Relaxed surfaces of ZrSiTe4 (Cmc21)

Miller indices refer to the conventional cell with roughly a = 3.9 Å, b = 16.0 Å, c = 10.7 Å. A slab's termination, or an adsorbate's site, needn't be the most stable one. Unless it was free, the lattice is the bulk crystal's, which may come from another functional.

A (010) slab (4 Si, 16 Te and 4 Zr atoms), relaxed in r2SCAN+rVV10:
24
Lattice="3.9774 0 0 0 10.9841 0 0 0 30.4735" pbc="T T F"
Te 0 3.157 7.529
Te 0 0.723 8.777
Te 1.989 5.832 9.2
Zr 1.989 2.758 9.681
Te 1.989 9.153 10.721
Si 0 6.147 10.896
Si 1.989 0.651 11.516
Te 0 3.665 11.705
Zr 0 8.258 12.748
Te 0 0.336 13.208
Te 1.989 6.216 13.607
Te 1.989 8.619 14.925
Te 1.989 3.127 15.549
Te 1.989 0.724 16.867
Te 0 5.828 17.266
Zr 0 2.766 17.725
Te 0 9.157 18.768
Si 1.989 6.143 18.957
Si 0 0.655 19.578
Te 1.989 3.661 19.752
Zr 1.989 8.25 20.792
Te 1.989 0.34 21.274
Te 0 6.215 21.697
Te 0 8.649 22.944
